Relaxed structures from a DFT study of the etch step (*C)3Si(OH) + HBr(g) → (*C)3SiBr + H2O(g) (HBr replacing OH) on 4H-SiC(0001), with one OH on each top Si atom

They can include metastable forms, forms that only their symmetry keeps from distorting, and reference structures, such as a clean host or a free molecule. Many lattices were held, and may come from another functional. Learned potentials proposed many of the starting structures, and made any amorphous part.

A slab (1 Br, 48 C, 25 H, 12 O and 48 Si atoms), relaxed in r2SCAN+rVV10 with the first 36 atoms held:
134
Lattice="10.6518 0 0 -5.3259 9.2248 0 0 0 27.5" pbc="T T F"
H 0 0 6
H 5.326 0 6
H 2.663 1.538 6
H 7.989 1.538 6
H 0 3.075 6
H 5.326 3.075 6
H -2.663 4.613 6
H 2.663 4.613 6
H 0 6.15 6
H 5.326 6.15 6
H -2.663 7.688 6
H 2.663 7.688 6
C 0 0 7.098
C 5.326 0 7.098
C 2.663 1.537 7.098
C 7.989 1.537 7.098
C 0 3.075 7.098
C 5.326 3.075 7.098
C -2.663 4.612 7.098
C 2.663 4.612 7.098
C 0 6.15 7.098
C 5.326 6.15 7.098
C -2.663 7.687 7.098
C 2.663 7.687 7.098
Si 3.551 0 7.729
Si 8.877 0 7.729
Si 0.888 1.537 7.729
Si 6.214 1.537 7.729
Si -1.775 3.075 7.729
Si 3.551 3.075 7.729
Si 0.888 4.612 7.729
Si 6.213 4.612 7.729
Si -1.775 6.15 7.729
Si 3.551 6.15 7.729
Si -4.438 7.687 7.729
Si 0.888 7.687 7.729
C 3.551 -0.001 9.615
C 0.888 1.54 9.616
C 6.214 1.538 9.615
C -1.775 3.074 9.615
C 3.551 3.074 9.614
C 0.888 4.614 9.615
C 6.215 4.614 9.615
C -1.775 6.149 9.615
C 3.551 6.149 9.615
C -4.438 7.689 9.615
C 0.888 7.688 9.615
C 3.551 9.223 9.614
Si 0.001 0.002 10.244
Si 5.326 0.002 10.244
Si 2.663 1.536 10.243
Si 7.99 1.535 10.243
Si 0 3.078 10.245
Si 5.326 3.076 10.243
Si -2.662 4.611 10.244
Si 2.664 4.611 10.243
Si 0 6.151 10.245
Si 5.327 6.152 10.243
Si -2.662 7.686 10.243
Si 2.663 7.686 10.243
C 0.001 0.005 12.125
C 5.327 0.004 12.125
C 2.664 1.534 12.125
C 7.991 1.532 12.124
C 0.001 3.081 12.129
C 5.327 3.079 12.124
C -2.661 4.608 12.127
C 2.664 4.607 12.124
C 0.001 6.153 12.128
C 5.327 6.155 12.124
C -2.662 7.683 12.125
C 2.664 7.683 12.124
Si -0.886 1.544 12.761
Si 4.439 1.543 12.76
Si 1.777 3.069 12.761
Si 7.102 3.067 12.757
Si -0.887 4.619 12.767
Si 4.44 4.619 12.758
Si 1.778 6.143 12.76
Si 7.102 6.145 12.758
Si -0.886 7.694 12.761
Si 4.439 7.694 12.759
Si -3.549 9.219 12.759
Si 1.777 9.218 12.76
C 7.108 3.056 14.646
C 4.447 4.629 14.648
C 1.784 6.132 14.648
C 7.107 6.135 14.649
C 4.446 7.704 14.647
C -3.543 9.209 14.649
C -0.88 1.554 14.652
C 4.445 1.554 14.651
C 1.782 3.059 14.652
C -0.882 4.63 14.668
C -0.88 7.704 14.651
C 1.783 9.207 14.651
Si 7.994 4.594 15.25
Si 0.015 0.017 15.26
Si 5.34 0.019 15.262
Si 2.677 1.518 15.263
Si 8.003 1.515 15.259
Si 0.016 3.091 15.267
Si 5.339 3.094 15.254
Si 2.679 4.593 15.261
Si 0.018 6.175 15.266
Si 5.338 6.171 15.262
Si -2.649 7.67 15.259
Si 2.679 7.667 15.26
O 0.127 0.081 16.908
O 5.45 0.089 16.91
O 2.791 1.446 16.909
O 8.109 1.447 16.908
O 0.15 3.144 16.914
O 5.462 3.171 16.905
O 2.797 4.522 16.908
O 8.013 4.481 16.914
O 0.159 6.248 16.908
O 5.441 6.241 16.908
O -2.531 7.599 16.902
O 2.79 7.595 16.908
H 7.198 4.048 17.241
H 4.645 0.429 17.333
H 9.971 0.411 17.335
H 1.986 1.108 17.335
H 7.314 1.079 17.327
H 4.671 3.54 17.331
H 1.998 4.179 17.339
H 4.639 6.596 17.325
H 1.996 7.22 17.324
H -0.654 3.406 17.385
H -0.58 6.665 17.38
H -3.342 7.317 17.353
H -2.144 5.247 18.416
Br -1.775 5.69 19.752

A slab (1 Br, 48 C, 23 H, 11 O and 48 Si atoms), relaxed in r2SCAN+rVV10 with the first 36 atoms held:
131
Lattice="10.6518 0 0 -5.3259 9.2248 0 0 0 27.5" pbc="T T F"
H 0 0 6
H 5.326 0 6
H 2.663 1.538 6
H 7.989 1.538 6
H 0 3.075 6
H 5.326 3.075 6
H -2.663 4.613 6
H 2.663 4.613 6
H 0 6.15 6
H 5.326 6.15 6
H -2.663 7.688 6
H 2.663 7.688 6
C 0 0 7.098
C 5.326 0 7.098
C 2.663 1.537 7.098
C 7.989 1.537 7.098
C 0 3.075 7.098
C 5.326 3.075 7.098
C -2.663 4.612 7.098
C 2.663 4.612 7.098
C 0 6.15 7.098
C 5.326 6.15 7.098
C -2.663 7.687 7.098
C 2.663 7.687 7.098
Si 3.551 0 7.729
Si 8.877 0 7.729
Si 0.888 1.537 7.729
Si 6.214 1.537 7.729
Si -1.775 3.075 7.729
Si 3.551 3.075 7.729
Si 0.888 4.612 7.729
Si 6.213 4.612 7.729
Si -1.775 6.15 7.729
Si 3.551 6.15 7.729
Si -4.438 7.687 7.729
Si 0.888 7.687 7.729
C 3.549 -0.001 9.616
C 8.877 0.002 9.613
C 0.888 1.539 9.615
C 6.213 1.536 9.615
C -1.776 3.077 9.617
C 3.552 3.075 9.614
C 0.888 4.612 9.615
C 6.215 4.611 9.617
C -1.776 6.15 9.616
C 3.552 6.15 9.614
C -4.438 7.687 9.615
C 0.886 7.686 9.615
Si 0 0.001 10.241
Si 2.664 1.539 10.244
Si 7.988 1.539 10.243
Si -0.001 3.076 10.245
Si 5.327 3.073 10.245
Si -2.663 4.615 10.249
Si 2.664 4.613 10.241
Si -0.001 6.149 10.244
Si 5.328 6.149 10.245
Si -2.664 7.686 10.247
Si 2.663 7.689 10.239
Si -0.002 9.223 10.244
C 0 -0.001 12.12
C 2.665 1.54 12.125
C 7.988 1.54 12.125
C 0 3.075 12.129
C 5.328 3.071 12.129
C -2.662 4.617 12.139
C 2.664 4.614 12.12
C -0.001 6.148 12.128
C 5.328 6.147 12.129
C -2.664 7.687 12.133
C 2.663 7.69 12.116
C -0.003 9.222 12.126
Si 1.774 0.005 12.758
Si 7.099 0.001 12.753
Si 4.438 1.534 12.767
Si 9.765 1.533 12.758
Si 1.778 3.079 12.76
Si 7.103 3.077 12.765
Si -0.885 4.611 12.769
Si 4.437 4.608 12.76
Si -3.553 6.154 12.777
Si 1.778 6.154 12.75
Si -0.888 7.685 12.766
Si 4.438 7.686 12.752
C 1.777 0.013 14.638
C 7.104 0.007 14.638
C 9.769 1.527 14.647
C 1.782 3.088 14.646
C 4.438 4.604 14.644
C 1.785 6.163 14.631
C 4.441 7.682 14.635
C 4.442 1.53 14.662
C 7.105 3.078 14.663
C -0.877 4.607 14.677
C -3.553 6.162 14.695
C -0.882 7.681 14.659
Si 2.675 7.701 15.241
Si 8.003 1.534 15.256
Si 2.667 1.551 15.277
Si 0.022 3.052 15.265
Si 5.318 3.07 15.277
Si -2.656 4.616 15.254
Si 2.669 4.626 15.258
Si 5.309 6.144 15.271
Si 0.03 6.154 15.261
Si -2.65 7.721 15.276
Si -5.312 9.21 15.254
Si 0.015 9.223 15.264
O 8.121 1.535 16.902
O 2.711 1.55 16.912
O 0.16 2.963 16.908
O 5.347 3.019 16.916
O 2.732 4.706 16.903
O 0.231 6.141 16.902
O 5.283 6.098 16.92
O 2.798 7.746 16.893
O -2.527 7.825 16.911
O -5.22 9.139 16.902
O 0.173 9.22 16.906
H 1.941 1.972 17.325
H 1.908 5.048 17.289
H 4.38 6.11 17.278
H 1.973 8.009 17.331
H -3.336 8.147 17.341
H 4.61 8.826 17.312
H 4.658 0.021 17.387
H 7.288 1.727 17.358
H -0.632 2.624 17.352
H 5.291 3.878 17.355
H -0.577 5.998 17.419
Br -2.591 4.658 17.532

A slab (1 Br, 48 C, 23 H, 11 O and 48 Si atoms), relaxed in r2SCAN+rVV10 with the first 36 atoms held:
131
Lattice="10.6518 0 0 -5.3259 9.2248 0 0 0 27.5" pbc="T T F"
H 0 0 6
H 5.326 0 6
H 2.663 1.538 6
H 7.989 1.538 6
H 0 3.075 6
H 5.326 3.075 6
H -2.663 4.613 6
H 2.663 4.613 6
H 0 6.15 6
H 5.326 6.15 6
H -2.663 7.688 6
H 2.663 7.688 6
C 0 0 7.098
C 5.326 0 7.098
C 2.663 1.537 7.098
C 7.989 1.537 7.098
C 0 3.075 7.098
C 5.326 3.075 7.098
C -2.663 4.612 7.098
C 2.663 4.612 7.098
C 0 6.15 7.098
C 5.326 6.15 7.098
C -2.663 7.687 7.098
C 2.663 7.687 7.098
Si 3.551 0 7.729
Si 8.877 0 7.729
Si 0.888 1.537 7.729
Si 6.214 1.537 7.729
Si -1.775 3.075 7.729
Si 3.551 3.075 7.729
Si 0.888 4.612 7.729
Si 6.213 4.612 7.729
Si -1.775 6.15 7.729
Si 3.551 6.15 7.729
Si -4.438 7.687 7.729
Si 0.888 7.687 7.729
C 8.876 0.003 9.614
C 0.886 1.54 9.614
C 6.214 1.536 9.616
C -1.777 3.078 9.619
C 3.553 3.075 9.613
C 0.888 4.61 9.616
C 6.216 4.612 9.618
C -1.776 6.149 9.618
C 3.553 6.15 9.614
C -4.439 7.688 9.616
C 0.887 7.685 9.613
C -1.777 9.224 9.614
Si -0.001 0.003 10.242
Si 2.663 1.539 10.239
Si 7.989 1.54 10.247
Si -0.003 3.075 10.248
Si 5.329 3.074 10.245
Si 2.666 4.613 10.241
Si 0 6.146 10.245
Si 5.329 6.148 10.246
Si -2.665 7.686 10.246
Si 2.663 7.689 10.238
Si -0.002 9.222 10.24
Si -2.662 4.615 10.254
C -0.001 0.003 12.122
C 2.663 1.542 12.116
C 7.988 1.542 12.133
C -0.004 3.074 12.136
C 5.33 3.072 12.129
C -2.662 4.617 12.147
C 2.666 4.614 12.119
C 0.001 6.145 12.128
C 5.329 6.147 12.13
C -2.666 7.687 12.13
C 2.664 7.692 12.113
C -0.004 9.219 12.117
Si 1.782 6.156 12.75
Si 1.774 0.008 12.754
Si 7.096 0.001 12.75
Si 4.436 1.531 12.751
Si 9.762 1.533 12.773
Si 1.777 3.08 12.753
Si 7.101 3.078 12.775
Si -0.884 4.612 12.779
Si 4.44 4.608 12.762
Si -3.553 6.155 12.782
Si -0.889 7.681 12.756
Si 4.438 7.687 12.751
C 1.777 0.02 14.636
C 7.092 0.006 14.633
C 4.437 1.522 14.635
C 1.781 3.089 14.637
C 1.791 6.164 14.63
C -0.888 7.672 14.641
C 4.438 7.682 14.626
C 9.763 1.525 14.678
C 7.102 3.082 14.682
C -0.876 4.609 14.694
C 4.443 4.597 14.652
C -3.554 6.166 14.699
Si 2.671 1.556 15.245
Si 2.671 4.629 15.25
Si 2.669 7.705 15.247
Si -0.003 9.209 15.248
Si 7.983 1.528 15.27
Si 0.025 3.059 15.274
Si 5.318 3.053 15.271
Si -2.658 4.623 15.287
Si 5.305 6.145 15.279
Si 0.027 6.156 15.27
Si -2.651 7.72 15.27
Si 5.338 9.199 15.26
O 7.983 1.443 16.923
O 2.774 1.632 16.896
O 0.236 3.002 16.91
O 5.357 2.951 16.914
O 2.762 4.704 16.898
O 0.137 6.122 16.914
O 5.26 6.178 16.918
O 2.687 7.774 16.9
O -2.532 7.866 16.907
O -5.197 9.085 16.906
O 0.032 9.123 16.901
H 2.44 8.652 17.237
H 7.216 1.884 17.327
H 1.98 2.017 17.306
H 4.536 2.582 17.284
H 1.942 5.028 17.308
H 4.527 5.67 17.302
H 0.356 6.982 17.303
H -3.346 8.209 17.313
H 4.849 8.432 17.291
H -0.856 8.955 17.268
H -0.57 3.039 17.447
Br -2.618 4.613 17.533

A slab (1 Br, 48 C, 25 H, 12 O and 48 Si atoms), relaxed in r2SCAN+rVV10 with the first 36 atoms held:
134
Lattice="10.6518 0 0 -5.3259 9.2248 0 0 0 27.5" pbc="T T F"
H 0 0 6
H 5.326 0 6
H 2.663 1.538 6
H 7.989 1.538 6
H 0 3.075 6
H 5.326 3.075 6
H -2.663 4.613 6
H 2.663 4.613 6
H 0 6.15 6
H 5.326 6.15 6
H -2.663 7.688 6
H 2.663 7.688 6
C 0 0 7.098
C 5.326 0 7.098
C 2.663 1.537 7.098
C 7.989 1.537 7.098
C 0 3.075 7.098
C 5.326 3.075 7.098
C -2.663 4.612 7.098
C 2.663 4.612 7.098
C 0 6.15 7.098
C 5.326 6.15 7.098
C -2.663 7.687 7.098
C 2.663 7.687 7.098
Si 3.551 0 7.729
Si 8.877 0 7.729
Si 0.888 1.537 7.729
Si 6.214 1.537 7.729
Si -1.775 3.075 7.729
Si 3.551 3.075 7.729
Si 0.888 4.612 7.729
Si 6.213 4.612 7.729
Si -1.775 6.15 7.729
Si 3.551 6.15 7.729
Si -4.438 7.687 7.729
Si 0.888 7.687 7.729
C 3.552 0.002 9.613
C 8.877 0 9.614
C 0.886 1.539 9.617
C 6.215 1.535 9.614
C -1.775 3.076 9.616
C 3.55 3.076 9.612
C 0.886 4.611 9.616
C 6.215 4.612 9.615
C -1.775 6.151 9.616
C 3.55 6.151 9.613
C -4.438 7.688 9.614
C 0.887 7.684 9.616
Si 0 0 10.245
Si 2.663 1.539 10.242
Si 7.991 1.537 10.244
Si 5.326 3.073 10.239
Si -2.66 4.614 10.245
Si 2.663 4.614 10.242
Si -0.001 6.146 10.249
Si 5.326 6.15 10.239
Si -2.662 7.691 10.242
Si 2.663 7.688 10.244
Si 0.001 9.222 10.244
Si -0.002 3.076 10.25
C 2.663 1.541 12.12
C 7.992 1.54 12.126
C -0.002 3.075 12.139
C 5.325 3.069 12.117
C -2.661 4.616 12.132
C 2.663 4.617 12.12
C -0.002 6.142 12.137
C 5.325 6.149 12.119
C -2.66 7.694 12.124
C 2.662 7.691 12.125
C 0.001 9.218 12.124
C 5.325 9.224 12.128
Si 4.439 4.606 12.748
Si -3.552 6.161 12.747
Si 1.776 0.007 12.76
Si 7.102 0.006 12.762
Si -0.886 1.534 12.773
Si 4.438 1.53 12.754
Si 1.779 3.081 12.759
Si 7.098 3.075 12.75
Si -0.888 4.608 12.783
Si 1.777 6.155 12.763
Si -0.885 7.681 12.767
Si 4.437 7.684 12.757
C 4.443 1.519 14.639
C 1.788 3.092 14.64
C 7.099 3.084 14.637
C 4.446 4.597 14.633
C -3.55 6.174 14.635
C 1.78 6.165 14.649
C 4.442 7.677 14.649
C 1.782 0.017 14.65
C 7.107 0.018 14.651
C -0.879 1.528 14.669
C -0.894 4.6 14.714
C -0.88 7.671 14.66
Si 7.965 4.626 15.211
Si 5.328 6.136 15.232
Si 2.679 1.558 15.259
Si 8.001 1.556 15.273
Si 0.032 3.052 15.293
Si 5.328 3.052 15.251
Si 2.682 4.632 15.255
Si 0.022 6.143 15.299
Si -2.649 7.712 15.261
Si 2.674 7.708 15.264
Si -5.311 9.209 15.272
Si 0.014 9.211 15.263
O 2.799 1.626 16.903
O 8.094 1.658 16.909
O 0.298 2.998 16.905
O 5.414 2.987 16.897
O 2.846 4.719 16.897
O 7.764 4.747 16.9
O 5.468 6.03 16.892
O 0.238 6.132 16.926
O -2.544 7.752 16.907
O 2.807 7.787 16.907
O -5.179 9.118 16.911
O 0.122 9.162 16.909
H 6.91 5.211 17.152
H 2 1.995 17.32
H 4.609 2.623 17.304
H 2.051 5.05 17.344
H 4.669 5.662 17.312
H -3.336 8.102 17.346
H 1.991 8.071 17.349
H -0.675 8.82 17.344
H 7.268 1.907 17.352
H 4.648 8.875 17.361
H -0.377 3.125 17.603
H -0.402 5.796 17.582
H -2.257 4.53 17.838
Br -1.313 4.368 19.283

A slab (1 Br, 48 C, 25 H, 12 O and 48 Si atoms), relaxed in r2SCAN+rVV10 with the first 36 atoms held:
134
Lattice="10.6518 0 0 -5.3259 9.2248 0 0 0 27.5" pbc="T T F"
H 0 0 6
H 5.326 0 6
H 2.663 1.538 6
H 7.989 1.538 6
H 0 3.075 6
H 5.326 3.075 6
H -2.663 4.613 6
H 2.663 4.613 6
H 0 6.15 6
H 5.326 6.15 6
H -2.663 7.688 6
H 2.663 7.688 6
C 0 0 7.098
C 5.326 0 7.098
C 2.663 1.537 7.098
C 7.989 1.537 7.098
C 0 3.075 7.098
C 5.326 3.075 7.098
C -2.663 4.612 7.098
C 2.663 4.612 7.098
C 0 6.15 7.098
C 5.326 6.15 7.098
C -2.663 7.687 7.098
C 2.663 7.687 7.098
Si 3.551 0 7.729
Si 8.877 0 7.729
Si 0.888 1.537 7.729
Si 6.214 1.537 7.729
Si -1.775 3.075 7.729
Si 3.551 3.075 7.729
Si 0.888 4.612 7.729
Si 6.213 4.612 7.729
Si -1.775 6.15 7.729
Si 3.551 6.15 7.729
Si -4.438 7.687 7.729
Si 0.888 7.687 7.729
C 8.876 0.004 9.613
C 0.887 1.539 9.612
C 6.213 1.536 9.615
C -1.777 3.078 9.617
C 3.553 3.076 9.614
C 0.888 4.612 9.613
C 6.215 4.611 9.618
C -1.777 6.148 9.618
C 3.553 6.152 9.613
C -4.437 7.686 9.613
C 0.887 7.685 9.613
C -1.776 9.224 9.614
Si 0 0 10.239
Si 2.663 1.539 10.24
Si 7.987 1.541 10.246
Si 0 3.077 10.242
Si 5.329 3.073 10.247
Si 2.665 4.614 10.239
Si -0.001 6.147 10.244
Si 5.329 6.15 10.245
Si -2.664 7.686 10.246
Si 2.663 7.69 10.24
Si 0 9.222 10.243
Si 7.987 4.612 10.254
C 2.663 1.541 12.117
C 7.988 1.544 12.131
C -0.001 3.076 12.124
C 5.33 3.071 12.132
C 2.666 4.617 12.116
C 7.986 4.613 12.15
C -0.001 6.144 12.127
C 5.33 6.148 12.128
C -2.664 7.687 12.131
C 2.662 7.693 12.116
C -5.325 9.223 12.115
C 0 9.22 12.123
Si 1.777 3.082 12.748
Si 1.779 6.156 12.749
Si 1.774 0.006 12.752
Si 7.102 0.005 12.759
Si -0.884 1.533 12.754
Si 4.437 1.531 12.755
Si 7.099 3.074 12.786
Si -0.886 4.608 12.772
Si 4.439 4.609 12.758
Si -3.552 6.155 12.78
Si -0.886 7.681 12.761
Si 4.437 7.686 12.752
C 1.781 0.015 14.637
C 7.106 0.013 14.646
C -0.874 1.523 14.631
C 4.439 1.52 14.64
C 1.784 3.093 14.632
C 4.442 4.602 14.641
C 1.786 6.165 14.631
C 4.439 7.681 14.632
C 7.099 3.072 14.713
C -0.88 4.6 14.682
C -3.551 6.166 14.695
C -0.879 7.672 14.651
Si 2.669 1.554 15.242
Si 2.672 4.632 15.246
Si -5.311 9.205 15.249
Si 8.024 1.523 15.292
Si 0.026 3.043 15.257
Si 5.306 3.059 15.276
Si -2.659 4.621 15.271
Si 0.031 6.145 15.261
Si 5.309 6.144 15.28
Si -2.644 7.72 15.269
Si 2.676 7.703 15.254
Si 0.014 9.211 15.253
O 8.292 1.491 16.899
O 2.76 1.649 16.895
O 0.164 2.922 16.901
O 5.203 3.003 16.928
O 2.743 4.696 16.896
O 0.225 6.112 16.903
O 5.297 6.137 16.914
O -2.506 7.843 16.907
O 2.765 7.75 16.901
O -5.176 9.113 16.893
O 0.137 9.164 16.897
H 4.319 2.67 17.192
H 1.943 2.011 17.284
H -0.611 2.479 17.292
H 1.952 5.111 17.282
H 4.51 5.717 17.297
H -3.33 8.12 17.34
H 1.953 8.086 17.316
H 4.678 8.757 17.315
H -0.675 8.878 17.344
H -0.564 5.853 17.408
Br -2.609 4.661 17.544
H 7.616 1.532 17.628
H 6.041 2.29 18.318
O 6.626 1.791 18.926
H 7.032 2.466 19.479

A slab (1 Br, 48 C, 25 H, 12 O and 48 Si atoms), relaxed in r2SCAN+rVV10 with the first 36 atoms held:
134
Lattice="10.6518 0 0 -5.3259 9.2248 0 0 0 27.5" pbc="T T F"
H 0 0 6
H 5.326 0 6
H 2.663 1.538 6
H 7.989 1.538 6
H 0 3.075 6
H 5.326 3.075 6
H -2.663 4.613 6
H 2.663 4.613 6
H 0 6.15 6
H 5.326 6.15 6
H -2.663 7.688 6
H 2.663 7.688 6
C 0 0 7.098
C 5.326 0 7.098
C 2.663 1.537 7.098
C 7.989 1.537 7.098
C 0 3.075 7.098
C 5.326 3.075 7.098
C -2.663 4.612 7.098
C 2.663 4.612 7.098
C 0 6.15 7.098
C 5.326 6.15 7.098
C -2.663 7.687 7.098
C 2.663 7.687 7.098
Si 3.551 0 7.729
Si 8.877 0 7.729
Si 0.888 1.537 7.729
Si 6.214 1.537 7.729
Si -1.775 3.075 7.729
Si 3.551 3.075 7.729
Si 0.888 4.612 7.729
Si 6.213 4.612 7.729
Si -1.775 6.15 7.729
Si 3.551 6.15 7.729
Si -4.438 7.687 7.729
Si 0.888 7.687 7.729
C 3.55 0.001 9.615
C 8.877 0.002 9.615
C 0.888 1.538 9.615
C 6.214 1.537 9.616
C -1.775 3.076 9.616
C 3.552 3.076 9.615
C 0.888 4.611 9.616
C 6.215 4.612 9.616
C -1.775 6.15 9.616
C 3.55 6.151 9.614
C -4.439 7.687 9.614
C 0.887 7.686 9.614
Si 0 0 10.243
Si 2.663 1.539 10.242
Si 7.989 1.539 10.246
Si 0 3.074 10.246
Si 5.328 3.074 10.245
Si -2.662 4.613 10.247
Si 2.663 4.613 10.244
Si 0 6.149 10.244
Si 5.326 6.149 10.243
Si -2.664 7.688 10.243
Si 2.663 7.689 10.242
Si 0 9.224 10.242
C 2.663 1.541 12.124
C 7.989 1.541 12.13
C 0 3.072 12.129
C 5.329 3.073 12.128
C -2.66 4.615 12.131
C 2.663 4.615 12.125
C 0.001 6.148 12.127
C 5.325 6.146 12.122
C -2.664 7.689 12.124
C 2.663 7.691 12.122
C -5.325 9.224 12.124
C -0.001 9.222 12.123
Si 1.776 0.004 12.758
Si 7.1 0.003 12.758
Si 4.438 1.534 12.755
Si 9.765 1.533 12.765
Si 1.776 3.079 12.76
Si 7.104 3.08 12.767
Si -0.883 4.61 12.768
Si 4.438 4.609 12.76
Si -3.553 6.153 12.761
Si 1.778 6.155 12.759
Si -0.89 7.683 12.756
Si 4.439 7.684 12.755
C 1.781 0.012 14.65
C 4.441 1.528 14.645
C 4.439 4.601 14.65
C -3.553 6.158 14.649
C 1.782 6.164 14.649
C -0.89 7.681 14.646
C 4.441 7.677 14.637
C 7.1 0.011 14.651
C 9.768 1.524 14.659
C 1.781 3.085 14.652
C 7.107 3.087 14.665
C -0.878 4.605 14.665
Si 0.003 9.217 15.246
Si 2.675 1.55 15.253
Si 7.998 1.549 15.267
Si 0.014 3.06 15.271
Si 5.332 3.066 15.262
Si -2.661 4.626 15.271
Si 2.672 4.628 15.258
Si 0.007 6.148 15.262
Si 5.326 6.138 15.27
Si -2.662 7.694 15.255
Si 2.676 7.706 15.258
Si -5.315 9.204 15.259
O 2.811 1.576 16.906
O 8.105 1.579 16.914
O 0.165 2.996 16.914
O 5.426 2.997 16.902
O -2.652 4.638 16.926
O 2.785 4.679 16.907
O 0.017 6.119 16.914
O 5.365 6.14 16.91
O -2.598 7.672 16.91
O 2.763 7.788 16.911
O -5.188 9.12 16.905
O 0.095 9.142 16.908
H -2.472 5.522 17.29
H 4.602 5.718 17.333
H 0.009 7 17.316
H -3.428 7.976 17.315
H 2.148 8.42 17.31
H 4.696 8.7 17.325
H 4.596 0.144 17.364
H 1.993 1.843 17.356
H 7.314 1.893 17.383
H -0.648 2.759 17.387
H 4.592 2.812 17.356
H 1.968 4.942 17.358
H 7.342 3.897 18.434
Br 7.158 3.343 19.764

A slab (1 Br, 48 C, 25 H, 12 O and 48 Si atoms), relaxed in r2SCAN+rVV10 with the first 36 atoms held:
134
Lattice="10.6518 0 0 -5.3259 9.2248 0 0 0 27.5" pbc="T T F"
H 0 0 6
H 5.326 0 6
H 2.663 1.538 6
H 7.989 1.538 6
H 0 3.075 6
H 5.326 3.075 6
H -2.663 4.613 6
H 2.663 4.613 6
H 0 6.15 6
H 5.326 6.15 6
H -2.663 7.688 6
H 2.663 7.688 6
C 0 0 7.098
C 5.326 0 7.098
C 2.663 1.537 7.098
C 7.989 1.537 7.098
C 0 3.075 7.098
C 5.326 3.075 7.098
C -2.663 4.612 7.098
C 2.663 4.612 7.098
C 0 6.15 7.098
C 5.326 6.15 7.098
C -2.663 7.687 7.098
C 2.663 7.687 7.098
Si 3.551 0 7.729
Si 8.877 0 7.729
Si 0.888 1.537 7.729
Si 6.214 1.537 7.729
Si -1.775 3.075 7.729
Si 3.551 3.075 7.729
Si 0.888 4.612 7.729
Si 6.213 4.612 7.729
Si -1.775 6.15 7.729
Si 3.551 6.15 7.729
Si -4.438 7.687 7.729
Si 0.888 7.687 7.729
C 3.551 0.002 9.615
C 8.877 0.001 9.615
C 0.887 1.537 9.615
C 6.214 1.536 9.615
C -1.775 3.076 9.615
C 3.551 3.076 9.615
C 0.888 4.612 9.616
C 6.214 4.612 9.615
C -1.775 6.151 9.616
C 3.551 6.151 9.615
C -4.438 7.687 9.615
C 0.888 7.686 9.616
Si 2.663 1.539 10.243
Si 7.989 1.539 10.243
Si 0 3.074 10.245
Si 5.326 3.073 10.243
Si -2.662 4.614 10.244
Si 2.663 4.614 10.244
Si 0 6.148 10.245
Si 5.326 6.149 10.243
Si -2.662 7.689 10.243
Si 2.663 7.689 10.244
Si -5.326 9.224 10.244
Si 0 9.223 10.244
C 2.663 1.542 12.125
C 7.989 1.541 12.125
C 0.001 3.072 12.128
C 5.326 3.07 12.124
C -2.662 4.617 12.127
C 2.664 4.617 12.125
C 0 6.145 12.128
C 5.326 6.146 12.125
C -2.662 7.693 12.125
C 2.663 7.691 12.126
C 0 9.22 12.125
C 5.327 9.221 12.126
Si 1.776 0.007 12.76
Si 7.101 0.005 12.759
Si 4.439 1.531 12.759
Si 9.765 1.531 12.76
Si 1.777 3.082 12.76
Si 7.101 3.08 12.759
Si -0.887 4.606 12.765
Si 4.439 4.606 12.76
Si -3.55 6.157 12.757
Si 1.776 6.156 12.762
Si -0.887 7.681 12.761
Si 4.439 7.682 12.76
C 7.107 0.016 14.649
C 4.445 1.52 14.648
C 1.783 3.093 14.649
C -3.545 6.169 14.647
C 1.781 0.018 14.651
C 9.77 1.52 14.65
C 7.106 3.09 14.65
C -0.883 4.594 14.664
C 4.445 4.595 14.65
C 1.781 6.166 14.653
C -0.882 7.67 14.653
C 4.444 7.671 14.652
Si 2.678 1.558 15.261
Si 8.001 1.555 15.258
Si 0.016 3.05 15.265
Si 5.337 3.054 15.263
Si -2.657 4.631 15.251
Si 2.677 4.632 15.262
Si 0.014 6.132 15.266
Si 5.338 6.131 15.256
Si -2.65 7.71 15.261
Si 2.676 7.707 15.263
Si -5.313 9.205 15.262
Si 0.014 9.206 15.261
O 2.789 1.629 16.909
O 8.117 1.623 16.903
O 0.145 2.976 16.909
O 5.439 2.981 16.909
O -2.623 4.742 16.915
O 2.791 4.703 16.91
O 0.14 6.073 16.913
O 5.456 6.055 16.907
O -2.548 7.779 16.91
O 2.787 7.781 16.91
O -5.208 9.138 16.911
O 0.125 9.139 16.909
H 1.999 2.008 17.327
H 4.64 2.618 17.324
H 1.993 5.057 17.335
H 7.222 5.179 17.253
H 4.666 5.681 17.33
H 1.987 8.135 17.332
H -3.341 8.16 17.324
H -0.678 8.794 17.333
H 4.641 8.788 17.332
H 7.307 1.918 17.35
H -0.59 2.534 17.365
H -0.657 5.766 17.369
H -2.142 3.936 18.461
Br -1.809 3.481 19.796
